Relaxed structures: F-43m NdPdBi(110) on P3221 SiO2(01-11)

2 cells of NdPdBi(110) on 2 of SiO2(01-11), with [1-10] along [2-1-10]; the film is strained by +1.4% and +0.6% in the plane and −0.9% along its normal. The learned potential PET-MAD placed the film on the substrate, for up to three pairs of terminations. DFT then relaxed up to 6 Å on each side of the interface, with the rest of the substrate held and the rest of the film rigid, and the same atoms of each slab alone.

The interface (20 Bi, 20 Nd, 72 O, 20 Pd and 36 Si atoms), relaxed in r2SCAN+rVV10:
168
Lattice="4.874 0 0 0 13.6808 0 0 0 56" pbc="T T F"
O 3.545 5.478 6.853
O 1.108 12.318 6.853
O 1.809 3.472 7.652
O 4.245 10.313 7.652
Si 2.731 4.816 7.967
Si 0.294 11.656 7.967
O 4.761 1.616 8.117
O 2.324 8.456 8.117
Si 1.31 2.265 8.537
Si 3.747 9.106 8.537
O 2.303 0.99 8.666
O 4.74 7.83 8.666
Si 3.807 0.562 8.823
O 1.646 5.864 8.756
Si 1.37 7.403 8.823
O 4.083 12.705 8.756
O 3.58 4.306 9.325
O 1.143 11.146 9.325
O 1.1 2.708 10.098
O 3.537 9.549 10.098
O 4.152 0.84 10.768
O 1.715 7.68 10.768
Si 3.594 4.703 10.856
Si 1.157 11.543 10.856
O 4.586 5.973 11.14
O 2.149 12.813 11.14
Si 0.173 2.236 11.29
Si 2.61 9.077 11.29
O 2.179 5.136 11.491
O 4.616 11.976 11.491
O 4.017 3.386 11.719
Si 1.16 6.329 11.71
O 1.58 10.226 11.719
Si 3.597 13.17 11.71
O 1.107 1.922 12.546
O 3.544 8.762 12.546
O 1.107 6.646 13.286
O 3.544 13.487 13.286
Si 1.132 2.183 14.141
Si 3.569 9.024 14.141
O 4.112 5.115 14.29
O 1.675 11.955 14.29
O 2.092 3.444 14.462
O 4.529 10.285 14.462
Si 0.173 6.402 14.577
Si 2.61 13.242 14.577
O 4.529 2.519 14.692
O 2.092 9.36 14.692
O 1.675 0.849 14.864
O 4.112 7.689 14.864
Si 3.569 3.78 15.012
Si 1.132 10.621 15.012
O 1.107 6.158 15.867
O 3.544 12.998 15.867
O 3.544 4.042 16.608
O 1.107 10.882 16.608
Si 1.132 6.419 17.463
Si 3.569 13.259 17.463
O 1.675 2.51 17.611
O 4.112 9.351 17.611
O 4.529 0.84 17.783
O 2.092 7.68 17.783
Si 2.61 3.797 17.898
Si 0.173 10.638 17.898
O 4.529 6.755 18.013
O 2.092 13.595 18.013
O 1.675 5.085 18.186
O 4.112 11.925 18.186
Si 1.132 1.176 18.334
Si 3.569 8.016 18.334
O 3.544 3.553 19.189
O 1.107 10.393 19.189
O 1.107 1.437 19.929
O 3.544 8.277 19.929
Si 3.551 3.831 20.782
Si 1.14 10.665 20.787
O 4.087 13.612 20.834
O 1.677 6.752 20.986
O 4.506 5.103 21.06
O 2.098 11.928 21.099
Si 0.144 1.204 21.194
Si 2.622 8.037 21.247
O 2.067 4.155 21.314
O 4.535 11.02 21.324
O 4.117 2.506 21.506
O 1.688 9.333 21.507
Si 3.579 12.294 21.616
Si 1.098 5.404 21.667
O 1.078 0.914 22.471
O 3.527 7.803 22.567
O 3.611 12.67 23.183
O 0.999 5.581 23.255
Si 1.284 1.267 24.022
Si 3.7 8.127 24.147
O 2.376 2.426 24.189
O 4.737 9.369 24.288
O 1.932 11.046 24.281
Si 2.841 12.366 24.573
O 4.179 4.148 24.738
Si 0.284 5.438 24.699
O 4.778 1.576 24.806
O 2.273 8.5 24.839
O 1.733 13.58 24.817
O 4.262 6.823 24.934
Si 1.253 9.784 25.038
Si 3.606 2.698 25.274
O 3.789 12.361 25.835
O 1.363 5.487 25.867
Nd 0.382 13.618 26.963
Pd 3.144 1.978 27.495
Nd 0.894 6.902 27.512
Bi 0.841 10.195 27.592
Bi 0.773 3.343 27.726
Pd 3.297 8.655 27.827
Bi 3.166 0.18 29.751
Pd 0.76 12.223 29.835
Pd 0.823 5.234 29.914
Bi 3.267 6.879 29.925
Nd 3.229 10.484 29.911
Nd 3.238 3.548 29.964
Nd 0.796 0.128 32.261
Pd 3.234 1.827 32.263
Bi 0.794 3.53 32.263
Nd 0.796 6.968 32.261
Pd 3.234 8.667 32.263
Bi 0.794 10.371 32.263
Bi 3.231 0.11 34.645
Nd 3.233 3.548 34.643
Pd 0.797 5.247 34.645
Bi 3.231 6.951 34.645
Nd 3.233 10.388 34.643
Pd 0.797 12.087 34.645
Nd 0.796 0.128 37.025
Pd 3.234 1.827 37.027
Bi 0.794 3.53 37.027
Nd 0.796 6.968 37.025
Pd 3.234 8.667 37.027
Bi 0.794 10.371 37.027
Bi 3.231 0.11 39.409
Nd 3.233 3.548 39.407
Pd 0.797 5.247 39.409
Bi 3.231 6.951 39.409
Nd 3.233 10.388 39.407
Pd 0.797 12.087 39.409
Nd 0.796 0.128 41.789
Pd 3.234 1.827 41.791
Bi 0.794 3.53 41.791
Nd 0.796 6.968 41.789
Pd 3.234 8.667 41.791
Bi 0.794 10.371 41.791
Bi 3.231 0.11 44.173
Nd 3.233 3.548 44.171
Pd 0.797 5.247 44.174
Bi 3.231 6.951 44.173
Nd 3.233 10.388 44.171
Pd 0.797 12.087 44.174
Nd 0.796 0.118 46.639
Pd 3.232 1.835 46.596
Bi 0.793 3.501 46.58
Nd 0.796 6.959 46.639
Pd 3.232 8.676 46.596
Bi 0.793 10.341 46.58
Pd 0.798 5.261 48.799
Pd 0.798 12.101 48.799
Nd 3.232 3.56 48.967
Nd 3.232 10.401 48.967
Bi 3.232 0.124 49.071
Bi 3.232 6.964 49.071

The strained slab of F-43m NdPdBi(110) alone (20 Bi, 20 Nd and 20 Pd atoms), relaxed in r2SCAN+rVV10:
60
Lattice="4.874 0 0 0 13.6808 0 0 0 35.84" pbc="T T F"
Bi 0.757 3.557 7.082
Bi 0.757 10.397 7.082
Nd 0.758 0.152 7.275
Nd 0.757 6.992 7.275
Pd 3.195 1.827 7.397
Pd 3.194 8.667 7.397
Bi 3.195 0.077 9.587
Nd 3.194 3.543 9.555
Pd 0.757 5.289 9.569
Bi 3.194 6.917 9.587
Nd 3.194 10.383 9.555
Pd 0.757 12.129 9.569
Nd 0.758 0.131 11.96
Pd 3.196 1.829 11.963
Bi 0.756 3.533 11.962
Nd 0.758 6.971 11.96
Pd 3.196 8.67 11.963
Bi 0.756 10.373 11.962
Bi 3.193 0.113 14.344
Nd 3.195 3.551 14.342
Pd 0.759 5.25 14.345
Bi 3.193 6.953 14.344
Nd 3.195 10.391 14.342
Pd 0.759 12.09 14.345
Nd 0.758 0.131 16.725
Pd 3.196 1.829 16.727
Bi 0.756 3.533 16.727
Nd 0.758 6.971 16.725
Pd 3.196 8.67 16.727
Bi 0.756 10.373 16.727
Bi 3.193 0.113 19.109
Nd 3.195 3.551 19.107
Pd 0.759 5.25 19.109
Bi 3.193 6.953 19.109
Nd 3.195 10.391 19.107
Pd 0.759 12.09 19.109
Nd 0.758 0.131 21.489
Pd 3.196 1.829 21.491
Bi 0.756 3.533 21.491
Nd 0.758 6.971 21.489
Pd 3.196 8.67 21.491
Bi 0.756 10.373 21.491
Bi 3.193 0.113 23.873
Nd 3.195 3.551 23.871
Pd 0.759 5.25 23.873
Bi 3.193 6.953 23.873
Nd 3.195 10.391 23.871
Pd 0.759 12.09 23.873
Nd 0.757 0.121 26.338
Pd 3.194 1.838 26.296
Bi 0.755 3.503 26.279
Nd 0.757 6.961 26.338
Pd 3.194 8.678 26.296
Bi 0.755 10.344 26.279
Pd 0.76 5.263 28.498
Pd 0.76 12.104 28.498
Nd 3.193 3.563 28.666
Nd 3.193 10.403 28.666
Bi 3.194 0.127 28.771
Bi 3.194 6.967 28.771
